Relaxed structures from a DFT study of these cases:
- the reaction C3H7O* + H* → iPrOH at a full inhibitor layer of isopropanol (bound by iPrOH + OH* → C3H7O* + H2O; 5.0 per nm²) on amorphous HfO2 with 6.7 OH per nm²
- the reaction C3H7O* → C3H6 + O* + H* at a full inhibitor layer of isopropanol (bound by iPrOH + OH* → C3H7O* + H2O; 5.0 per nm²) on amorphous HfO2 with 6.7 OH per nm²

They can include metastable forms and reference structures, such as a clean host or a free molecule. Learned potentials proposed many of the starting structures, and made any amorphous part.

A slab (C18H50Hf28O63), relaxed in r2SCAN+rVV10 with the first 49 atoms held:
159
Lattice="11.0452 0 0 -0.3012 10.8186 0 0 0 32.5" pbc="T T F"
H 3.936 6.808 6
O 4.147 7.473 6.655
H 0.503 1.544 7.021
H 2.618 3.776 7.005
O 1.034 0.885 7.479
O 1.971 3.436 7.627
H 6.892 8.544 7.691
O 1.544 9.102 7.869
O 9.528 8.735 8.066
Hf 3.057 7.979 8.209
H 4.377 10.627 8.22
O 2.018 6.307 8.3
O 4.565 9.685 8.312
O 6.901 8.257 8.61
Hf -0.088 9.996 8.559
O 10.165 4.413 8.75
Hf 2.333 1.742 8.914
O 4.261 1.958 8.916
Hf 1.026 4.792 8.981
H 6.879 6.044 8.958
O 9.872 0.572 9.287
O 6.962 5.309 9.578
O 7.571 2.533 9.751
Hf 8.725 8.243 9.782
O 1.72 0.124 9.932
Hf 5.617 9.168 10.042
O 1.548 3.061 10.13
Hf 8.717 4.309 10.109
O 3.958 7.954 10.117
Hf 5.618 2.347 10.356
O 9.403 6.454 10.389
O 10.53 9.066 10.431
O 5.564 0.263 10.567
Hf 8.797 1.012 10.78
O 7.66 9.826 10.836
O 0.983 5.385 10.872
O 5.046 4.194 10.951
O 6.887 7.56 10.973
O 9.74 2.813 11.216
Hf 6.206 5.764 11.69
O 1.466 8.172 11.661
Hf 0.733 10.249 11.7
Hf -0.152 6.857 11.828
Hf 0.517 3.438 11.92
O 7.726 4.499 11.956
O 4.279 2.079 12.061
O 6.846 1.814 12.203
Hf 3.387 7.977 12.179
O 5.192 9.052 12.168
O 9.953 0.174 12.265
O 0.981 1.48 12.34
O 4.163 6.111 12.334
O 10.268 5.025 12.551
O 2.799 10.198 12.56
Hf 5.141 0.293 12.656
Hf 4.024 4.006 12.766
O 9.399 8.111 12.792
Hf 7.36 8.642 12.776
O 2.085 3.885 13.174
O 6.761 6.832 13.468
O 6.693 10.427 13.507
Hf 7.437 3.129 13.597
O 5.748 4.252 13.65
O 0.448 9.92 13.724
O 0.429 6.838 13.842
Hf 10.768 1.068 13.98
O -0.079 3.146 14.199
O 3.043 8.127 14.235
O 8.838 1.748 14.3
Hf 10.244 5.126 14.523
O 4.441 0.102 14.582
Hf 10.156 8.605 14.716
O 8.284 4.698 14.834
Hf 2.233 10.111 14.786
O 7.897 8.684 14.919
O 6.498 1.832 15.013
H 5.652 5.065 14.978
Hf 7.881 0.153 15.148
O 1.528 1.226 15.082
O 3.215 5.18 15.055
Hf 1.849 3.339 15.176
O 3.842 2.832 15.325
Hf 1.933 6.789 15.296
O 9.594 10.506 15.375
Hf 7.535 6.59 15.466
O 9.563 6.812 15.501
O 0.753 5.047 15.76
O 0.979 8.594 15.799
O 5.782 5.48 15.892
H 5.323 8.465 15.956
Hf 4.905 1.371 16.112
H 7.863 3.337 16.792
O 3.001 10.805 16.77
O 6.272 10.806 16.785
Hf 4.133 4.727 16.905
C 5.327 8.591 17.046
O 2.861 6.522 17.123
H 10.644 3.401 17.223
H 7.385 9.121 17.183
O 2.346 3.586 17.298
H 4.347 8.992 17.306
H 0.269 10.548 17.291
O 5.293 2.927 17.523
O 7.734 6.701 17.462
H 5.46 7.62 17.518
H 9.842 8.399 17.512
C 6.418 9.541 17.482
H 7.887 1.769 17.652
H 2.288 1.422 17.82
C 7.749 2.847 17.759
H 9.603 5.914 17.799
C 2.544 0.367 17.942
H 2.824 6.962 17.972
C 0.966 10.392 18.114
H 0.288 2.065 18.168
C 0.11 3.141 18.151
H 1.174 4.99 18.24
H 1.179 9.324 18.174
C 1.398 3.92 18.331
C 8.884 6.597 18.28
C 6.421 3.186 18.397
H 8.537 3.213 18.415
C 9.58 7.939 18.465
H 6.414 4.261 18.574
O 4.588 5.387 18.708
H 10.48 3.383 18.974
H 10.512 7.806 19.022
H 8.949 8.632 19.023
C 6.48 9.736 18.981
H 0.479 10.703 19.043
H 4.325 0.823 19.082
C 3.422 0.219 19.168
H 3.531 7.92 19.247
H 3.402 9.994 19.309
H 7.279 10.43 19.251
H 6.696 8.774 19.45
H 5.538 10.105 19.382
H 8.017 5.067 19.546
H 5.715 6.869 19.503
H 6.298 1.396 19.589
C 8.528 6.023 19.644
C 6.23 2.475 19.72
C 1.999 3.635 19.697
H 2.983 4.09 19.787
C 4.844 6.259 19.777
H 2.096 2.56 19.857
H 2.894 0.547 20.065
C 3.668 7.195 20.052
H 5.262 2.721 20.159
H 9.434 5.871 20.239
H 2.746 6.621 20.192
H 7.873 6.705 20.192
H 7.014 2.771 20.422
H 1.351 4.038 20.48
H 6.051 4.841 20.881
C 5.195 5.491 21.045
H 3.843 7.776 20.96
H 4.352 4.879 21.376
H 5.446 6.188 21.847

A slab (C15H42Hf28O62), relaxed in r2SCAN+rVV10 with the first 49 atoms held:
147
Lattice="11.0452 0 0 -0.3012 10.8186 0 0 0 32.5" pbc="T T F"
H 3.936 6.808 6
O 4.147 7.473 6.655
H 0.503 1.544 7.021
H 2.618 3.776 7.005
O 1.034 0.885 7.479
O 1.971 3.436 7.627
H 6.892 8.544 7.691
O 1.544 9.102 7.869
O 9.528 8.735 8.066
Hf 3.057 7.979 8.209
H 4.377 10.627 8.22
O 2.018 6.307 8.3
O 4.565 9.685 8.312
O 6.901 8.257 8.61
Hf -0.088 9.996 8.559
O 10.165 4.413 8.75
Hf 2.333 1.742 8.914
O 4.261 1.958 8.916
Hf 1.026 4.792 8.981
H 6.879 6.044 8.958
O 9.872 0.572 9.287
O 6.962 5.309 9.578
O 7.571 2.533 9.751
Hf 8.725 8.243 9.782
O 1.72 0.124 9.932
Hf 5.617 9.168 10.042
O 1.548 3.061 10.13
Hf 8.717 4.309 10.109
O 3.958 7.954 10.117
Hf 5.618 2.347 10.356
O 9.403 6.454 10.389
O 10.53 9.066 10.431
O 5.564 0.263 10.567
Hf 8.797 1.012 10.78
O 7.66 9.826 10.836
O 0.983 5.385 10.872
O 5.046 4.194 10.951
O 6.887 7.56 10.973
O 9.74 2.813 11.216
Hf 6.206 5.764 11.69
O 1.466 8.172 11.661
Hf 0.733 10.249 11.7
Hf -0.152 6.857 11.828
Hf 0.517 3.438 11.92
O 7.726 4.499 11.956
O 4.279 2.079 12.061
O 6.846 1.814 12.203
Hf 3.387 7.977 12.179
O 5.192 9.052 12.168
O 9.957 0.181 12.267
O 4.166 6.124 12.348
O 0.983 1.496 12.365
O 10.293 5.038 12.596
O 2.787 10.215 12.566
Hf 5.129 0.302 12.655
Hf 7.372 8.703 12.742
O 9.389 8.096 12.808
Hf 4.064 3.978 12.861
O 2.077 4 13.184
O 6.721 6.867 13.406
O 6.702 10.459 13.481
Hf 7.432 3.142 13.573
O 5.819 4.335 13.648
O 0.436 9.914 13.735
O 0.382 6.879 13.902
Hf 10.776 1.068 14.004
O 3.036 8.146 14.225
O 8.851 1.756 14.315
O -0.052 3.162 14.256
O 4.475 0.051 14.592
Hf 10.293 5.155 14.576
O 8.316 4.692 14.771
Hf 10.135 8.573 14.754
Hf 2.236 10.11 14.79
O 3.861 2.766 14.897
O 7.855 8.666 14.884
O 6.489 1.844 14.963
Hf 7.876 0.172 15.14
O 1.534 1.224 15.11
O 3.339 5.259 15.133
Hf 1.904 3.337 15.161
Hf 7.43 6.494 15.204
Hf 1.973 6.819 15.322
O 9.58 10.487 15.382
O 9.455 6.803 15.635
O 0.835 5.087 15.779
O 0.98 8.601 15.822
Hf 4.861 1.471 16.008
H 5.373 8.583 16.218
O 6.041 5.886 16.411
H 7.928 3.455 16.704
O 6.63 0.142 16.815
O 3.057 10.812 16.759
Hf 4.32 4.994 16.927
H 10.788 3.432 17.136
O 2.991 6.75 17.122
H 7.544 9.331 17.137
O 2.558 3.547 17.196
C 5.502 8.753 17.29
H 0.353 10.592 17.32
O 5.341 3.102 17.352
C 6.605 9.745 17.546
H 7.956 1.945 17.646
C 7.798 3.023 17.695
H 4.557 9.146 17.656
H 0.482 1.961 17.794
H 5.716 7.798 17.763
H 2.904 7.239 17.942
C 2.661 0.293 17.984
H 2.462 1.367 17.964
C 0.295 3.019 17.981
C 1.039 10.385 18.141
H 1.188 9.305 18.184
C 6.443 3.374 18.27
C 1.592 3.769 18.253
H 1.376 4.844 18.265
H 8.559 3.448 18.351
H 6.44 4.453 18.435
H 10.691 3.089 18.855
O 4.424 5.429 18.864
C 6.87 10.003 19.018
H 4.514 0.515 19.077
H 0.571 10.712 19.074
H 7.619 10.784 19.149
C 3.558 0.002 19.175
H 4.276 7.42 19.348
H 3.442 9.748 19.276
H 6.218 1.621 19.499
H 7.249 9.087 19.476
H 5.962 10.288 19.548
C 6.183 2.705 19.601
C 2.149 3.358 19.608
H 6.619 6.634 19.633
H 2.145 2.276 19.729
H 3.16 3.734 19.734
C 4.474 6.442 19.825
H 5.213 3.001 19.998
H 3.091 0.345 20.101
H 6.955 2.997 20.318
H 1.524 3.782 20.397
C 5.875 6.506 20.422
H 2.422 6.183 20.468
H 6.093 5.573 20.948
C 3.42 6.245 20.907
H 5.969 7.335 21.128
H 3.607 5.321 21.459
H 3.437 7.08 21.611

A slab (C15H44Hf28O63), relaxed in r2SCAN+rVV10 with the first 49 atoms held:
150
Lattice="11.0452 0 0 -0.3012 10.8186 0 0 0 32.5" pbc="T T F"
H 3.936 6.808 6
O 4.147 7.473 6.655
H 0.503 1.544 7.021
H 2.618 3.776 7.005
O 1.034 0.885 7.479
O 1.971 3.436 7.627
H 6.892 8.544 7.691
O 1.544 9.102 7.869
O 9.528 8.735 8.066
Hf 3.057 7.979 8.209
H 4.377 10.627 8.22
O 2.018 6.307 8.3
O 4.565 9.685 8.312
O 6.901 8.257 8.61
Hf -0.088 9.996 8.559
O 10.165 4.413 8.75
Hf 2.333 1.742 8.914
O 4.261 1.958 8.916
Hf 1.026 4.792 8.981
H 6.879 6.044 8.958
O 9.872 0.572 9.287
O 6.962 5.309 9.578
O 7.571 2.533 9.751
Hf 8.725 8.243 9.782
O 1.72 0.124 9.932
Hf 5.617 9.168 10.042
O 1.548 3.061 10.13
Hf 8.717 4.309 10.109
O 3.958 7.954 10.117
Hf 5.618 2.347 10.356
O 9.403 6.454 10.389
O 10.53 9.066 10.431
O 5.564 0.263 10.567
Hf 8.797 1.012 10.78
O 7.66 9.826 10.836
O 0.983 5.385 10.872
O 5.046 4.194 10.951
O 6.887 7.56 10.973
O 9.74 2.813 11.216
Hf 6.206 5.764 11.69
O 1.466 8.172 11.661
Hf 0.733 10.249 11.7
Hf -0.152 6.857 11.828
Hf 0.517 3.438 11.92
O 7.726 4.499 11.956
O 4.279 2.079 12.061
O 6.846 1.814 12.203
Hf 3.387 7.977 12.179
O 5.192 9.052 12.168
O 9.946 0.182 12.271
O 4.154 6.146 12.347
O 0.98 1.492 12.353
O 10.242 5.037 12.58
O 2.781 10.216 12.588
Hf 5.122 0.309 12.687
Hf 4.019 3.955 12.789
O 9.438 8.103 12.839
Hf 7.366 8.665 12.777
O 2.047 4.041 13.14
O 6.787 6.87 13.464
O 6.68 10.434 13.533
Hf 7.384 3.163 13.582
O 5.772 4.394 13.598
O 0.423 9.925 13.732
O 0.522 6.711 13.892
Hf 10.727 1.079 13.978
O -0.033 3.165 14.223
O 8.816 1.804 14.305
O 3.102 8.169 14.27
O 3.875 2.723 14.546
Hf 10.231 5.083 14.545
O 4.438 0.102 14.632
O 8.291 4.739 14.81
Hf 10.135 8.652 14.757
Hf 2.23 10.177 14.802
O 7.904 8.689 14.941
O 6.433 1.902 14.961
H 5.561 5.255 14.973
O 1.522 1.207 15.051
Hf 1.988 3.247 15.097
Hf 7.797 0.249 15.174
O 3.154 5.204 15.165
Hf 2.002 6.892 15.257
O 9.543 10.547 15.379
Hf 7.547 6.64 15.452
O 9.612 6.81 15.523
O 0.991 8.631 15.805
O 5.707 5.664 15.88
Hf 4.706 1.638 16.03
O 0.66 4.819 16.047
H 5.177 8.601 15.969
H 8.155 3.244 16.547
O 6.429 0.153 16.75
O 3.226 0.168 16.79
O 3.015 3.16 16.877
Hf 4.128 4.853 17.006
H 0.78 5.089 16.964
C 5.168 8.749 17.055
O 2.576 6.437 17.239
H 7.214 9.284 17.216
O 5.515 3.154 17.293
H 4.182 9.138 17.318
O 7.672 6.798 17.45
H 5.337 7.79 17.546
H 9.633 8.608 17.477
C 6.242 9.729 17.477
H 0.372 10.073 17.528
H 1.791 1.402 17.596
H 8.018 1.806 17.601
C 7.982 2.899 17.562
C 2.378 0.534 17.904
H 9.553 6.118 17.9
H 2.553 6.979 18.03
C 6.668 3.419 18.119
H 8.795 3.275 18.192
H 6.747 4.508 18.184
C 8.786 6.791 18.319
C 1.117 10.25 18.296
C 9.407 8.173 18.452
H 1.646 9.311 18.478
H 4.017 1.641 18.815
O 4.516 5.453 18.834
H 10.344 8.125 19.011
H 8.732 8.853 18.975
C 6.254 9.973 18.971
C 3.233 0.934 19.092
H 3.461 8.006 19.236
H 0.606 10.539 19.219
H 5.32 10.43 19.294
H 7.08 10.628 19.256
H 6.357 1.755 19.437
C 6.402 2.842 19.496
H 6.374 9.023 19.496
H 3.688 0.054 19.552
H 7.945 5.286 19.638
C 8.407 6.27 19.699
H 5.598 6.942 19.68
H 2.614 1.427 19.845
H 5.458 3.213 19.89
C 4.703 6.344 19.903
C 3.529 7.306 20.073
H 7.204 3.109 20.19
H 2.591 6.752 20.178
H 7.702 6.949 20.184
H 9.295 6.196 20.332
H 3.66 7.912 20.971
H 5.85 4.975 21.125
C 4.95 5.582 21.197
H 4.104 4.924 21.413
H 5.071 6.276 22.031
